Relaxed structures from a DFT study of a free-standing (011) film of 8 cation layers cut from polar orthorhombic (Pca21) Hf0.5Zr0.5O2; polar axis c, Hf and Zr in alternate planes, with 2 × (O replaced by 2 F) on each face per 37 Å² cell

They can include metastable forms, forms that only their symmetry keeps from distorting, and reference structures, such as a clean host or a free molecule. Many lattices were held, and may come from another functional. Learned potentials proposed many of the starting structures, and made any amorphous part.

A film (8 F, 8 Hf, 28 O and 8 Zr atoms), relaxed in r2SCAN+rVV10:
52
Lattice="5.2481 0 0 0.0182 7.1418 0 0 0 30.1" pbc="T T F"
F 5.189 3.5 6.991
F 4.885 6.742 7.002
F 3.921 1.69 8.543
O 1.31 1.708 8.741
Hf 0.144 0.044 8.762
Zr 0.176 3.439 8.864
F 3.573 4.573 8.997
O 0.971 5.318 9.024
O 3.982 6.955 10.214
Hf 2.74 1.681 10.372
O 1.35 0.092 10.632
Zr 2.423 5.42 10.588
O 4.453 2.822 10.671
O 1.708 3.41 10.742
O 3.782 5.123 12.122
O 3.246 1.102 12.32
O 1.158 5.373 12.307
Zr 5.049 7.053 12.253
Hf 0.097 3.557 12.397
O 0.668 1.606 12.806
O 4.042 3.351 13.944
Zr 2.44 1.742 14.145
O 1.431 3.603 14.084
Hf 2.758 5.21 14.061
O 4.464 6.499 14.15
O 1.813 6.914 14.539
O 3.749 1.538 15.737
O 1.135 1.797 15.9
Zr 5.051 3.43 15.919
Hf 0.114 7.122 15.929
O 3.285 4.686 15.952
O 0.69 5.166 16.319
O 4.02 6.892 17.485
Hf 2.714 1.631 17.634
O 1.353 0.022 17.702
O 4.41 2.909 17.785
Zr 2.407 5.295 17.767
O 1.75 3.331 18.102
O 3.745 5.133 19.334
Zr 5.04 6.989 19.375
O 3.267 1.058 19.508
O 1.089 5.339 19.495
Hf 0.036 3.523 19.628
O 0.652 1.561 19.923
O 3.831 3.26 21.019
Zr 2.371 1.802 21.273
O 1.319 3.564 21.297
Hf 2.709 5.029 21.258
F 4.376 6.508 21.296
F 1.769 6.876 21.428
F 2.757 1.51 23.097
F 3.026 5.012 23.109

A film (8 F, 8 Hf, 28 O and 8 Zr atoms), relaxed in r2SCAN+rVV10:
52
Lattice="5.2481 0 0 0.0182 7.1418 0 0 0 30.1" pbc="T T F"
F 5.241 3.472 6.998
F 4.956 6.735 7.019
F 3.985 1.663 8.564
Hf 0.215 0.022 8.782
O 1.371 1.689 8.756
Zr 0.245 3.426 8.87
F 3.654 4.592 8.987
O 1.051 5.301 9.021
O 4.071 6.938 10.254
Hf 2.807 1.669 10.382
O 1.443 0.063 10.642
Zr 2.497 5.393 10.587
O 4.506 2.844 10.668
O 1.772 3.397 10.733
O 3.822 5.103 12.16
O 3.329 1.135 12.329
O 1.193 5.338 12.305
Zr 5.124 7.037 12.285
Hf 0.145 3.53 12.414
O 0.751 1.602 12.764
O 4.13 3.323 14.006
Hf 2.776 5.212 14.043
Zr 2.488 1.687 14.147
O 1.525 3.556 14.08
O 4.45 6.573 14.16
O 1.788 6.905 14.461
O 3.72 1.505 15.846
O 1.082 1.742 15.89
O 3.382 4.818 15.923
Zr 5.089 3.417 15.951
Hf 0.105 7.048 15.99
O 0.793 5.128 16.213
Hf 2.625 1.616 17.628
O 1.554 7.054 17.578
Zr 2.471 5.207 17.734
O 4.163 6.805 17.66
O 4.145 3.2 17.782
O 1.536 3.316 17.939
O 0.929 5.294 19.344
O 3.247 1.202 19.498
Hf 5.198 3.519 19.53
O 0.62 1.596 19.635
O 3.586 5.11 19.636
Zr 4.953 6.976 19.657
F 3.904 3.051 21.132
O 1.314 3.499 21.148
Zr 2.167 1.601 21.234
Hf 2.32 5.242 21.275
O 1.197 6.896 21.279
F 3.803 6.924 21.451
F 2.91 4.952 23.04
F 2.462 1.595 23.102

A film (8 F, 8 Hf, 28 O and 8 Zr atoms), relaxed in r2SCAN+rVV10:
52
Lattice="5.2481 0 0 0.0182 7.1418 0 0 0 30.5" pbc="T T F"
F 5.225 3.577 7.008
F 5.022 6.624 7.373
Zr 5.24 3.37 8.868
O 3.944 1.697 9.041
Hf 0.028 0.098 9.149
O 1.254 1.776 9.066
F 3.41 4.395 9.342
O 0.774 5.178 9.513
O 3.883 6.842 10.606
Hf 2.667 1.619 10.658
O 1.271 0.083 10.927
Zr 2.334 5.329 10.951
F 4.489 2.862 11.109
O 1.783 3.323 11.326
O 3.797 5.063 12.499
Zr 4.99 7.022 12.594
O 3.251 1.113 12.651
O 1.18 5.402 12.72
Hf 0.173 3.562 12.861
O 0.645 1.56 13.193
O 4.08 3.331 14.366
Hf 2.789 5.187 14.44
Zr 2.455 1.687 14.505
O 1.471 3.573 14.472
O 4.458 6.503 14.515
O 1.835 6.884 14.95
O 3.735 1.518 16.129
O 1.125 1.768 16.27
O 3.289 4.676 16.343
Hf 0.103 7.102 16.304
Zr 5.05 3.399 16.35
O 0.68 5.151 16.692
O 4.004 6.875 17.868
Hf 2.685 1.606 18.011
O 1.33 0 18.088
Zr 2.387 5.278 18.14
O 4.37 2.886 18.189
O 1.702 3.312 18.448
O 3.72 5.112 19.714
Zr 5.014 6.968 19.756
O 3.239 1.037 19.891
O 1.068 5.316 19.881
Hf 0.01 3.504 20.022
O 0.628 1.543 20.303
O 3.804 3.244 21.407
Hf 2.677 5.013 21.637
Zr 2.348 1.779 21.657
O 1.294 3.539 21.683
F 4.345 6.486 21.678
F 1.734 6.859 21.812
F 2.739 1.484 23.479
F 2.978 5 23.492
